Relaxed surfaces of MoSi2 (I4/mmm)

Miller indices refer to the conventional cell with roughly a = 3.2 Å, c = 7.8 Å. A slab's termination, or an adsorbate's site, needn't be the most stable one. Unless it was free, the lattice is the bulk crystal's, which may come from another functional.

A (001) slab with C added as an adsorbate (CMo12Si24), relaxed in RPBE with the first 20 atoms held:
37
Lattice="6.4618 0 0 0 6.4618 0 0 0 25.0905" pbc="T T F"
Si 0 0 6.137
Si 3.231 0 6.137
Si 0 3.231 6.137
Si 3.231 3.231 6.137
Mo 1.615 1.615 7.369
Mo 4.846 1.615 7.369
Mo 1.615 4.846 7.369
Mo 4.846 4.846 7.369
Si 0 0 8.662
Si 3.231 0 8.662
Si 0 3.231 8.662
Si 3.231 3.231 8.662
Si 1.615 1.615 9.978
Si 4.846 1.615 9.978
Si 1.615 4.846 9.978
Si 4.846 4.846 9.978
Mo 0 0 11.295
Mo 3.231 0 11.295
Mo 0 3.231 11.295
Mo 3.231 3.231 11.295
Si 1.611 1.615 12.6
Si 4.849 1.615 12.6
Si 1.614 4.846 12.605
Si 4.846 4.846 12.605
Si 3.23 0.01 13.938
Si 3.23 3.221 13.938
Si 6.46 3.254 13.931
Si 6.46 6.439 13.931
Mo 1.589 1.615 15.205
Mo 4.868 1.615 15.205
Mo 1.597 4.846 15.272
Mo 4.86 4.846 15.272
Si 3.229 3.282 16.48
Si 3.229 6.411 16.48
Si 6.46 3.393 16.592
Si 6.46 6.299 16.592
C 6.459 1.615 16.796

A (001) slab with O added as an adsorbate (Mo12OSi24), relaxed in RPBE with the first 20 atoms held:
37
Lattice="6.4618 0 0 0 6.4618 0 0 0 25.0905" pbc="T T F"
Si 0 0 6.137
Si 3.231 0 6.137
Si 0 3.231 6.137
Si 3.231 3.231 6.137
Mo 1.615 1.615 7.369
Mo 4.846 1.615 7.369
Mo 1.615 4.846 7.369
Mo 4.846 4.846 7.369
Si 0 0 8.662
Si 3.231 0 8.662
Si 0 3.231 8.662
Si 3.231 3.231 8.662
Si 1.615 1.615 9.978
Si 4.846 1.615 9.978
Si 1.615 4.846 9.978
Si 4.846 4.846 9.978
Mo 0 0 11.295
Mo 3.231 0 11.295
Mo 0 3.231 11.295
Mo 3.231 3.231 11.295
Si 1.621 1.615 12.589
Si 4.841 1.615 12.589
Si 1.608 4.846 12.612
Si 4.853 4.846 12.612
Si 0 3.239 13.927
Si 0 6.454 13.927
Si 3.231 3.286 13.951
Si 3.231 6.407 13.951
Mo 1.64 1.615 15.125
Mo 4.822 1.615 15.125
Mo 1.561 4.846 15.333
Mo 4.901 4.846 15.333
Si 0 0.263 16.545
Si 0 2.967 16.545
Si 3.231 3.234 16.484
Si 3.231 6.459 16.484
O 0 1.615 17.697

A (001) slab with O added as an adsorbate (Mo12OSi24), relaxed in RPBE with the first 20 atoms held:
37
Lattice="6.4618 0 0 0 6.4618 0 0 0 25.0905" pbc="T T F"
Si 0 0 6.137
Si 3.231 0 6.137
Si 0 3.231 6.137
Si 3.231 3.231 6.137
Mo 1.615 1.615 7.369
Mo 4.846 1.615 7.369
Mo 1.615 4.846 7.369
Mo 4.846 4.846 7.369
Si 0 0 8.662
Si 3.231 0 8.662
Si 0 3.231 8.662
Si 3.231 3.231 8.662
Si 1.615 1.615 9.978
Si 4.846 1.615 9.978
Si 1.615 4.846 9.978
Si 4.846 4.846 9.978
Mo 0 0 11.295
Mo 3.231 0 11.295
Mo 0 3.231 11.295
Mo 3.231 3.231 11.295
Si 1.617 1.616 12.607
Si 4.845 1.616 12.607
Si 1.617 4.845 12.608
Si 4.845 4.845 12.607
Si 0.001 3.231 13.912
Si 0.001 6.46 13.936
Si 3.231 6.461 13.912
Si 3.231 3.231 13.97
Mo 1.61 1.609 15.218
Mo 4.853 1.609 15.216
Mo 1.61 4.852 15.219
Mo 4.853 4.852 15.218
Si 0.002 3.23 16.391
Si 3.232 6.46 16.391
Si 3.231 3.231 16.559
Si 0.001 6.461 16.608
O 0.001 -0.001 18.172
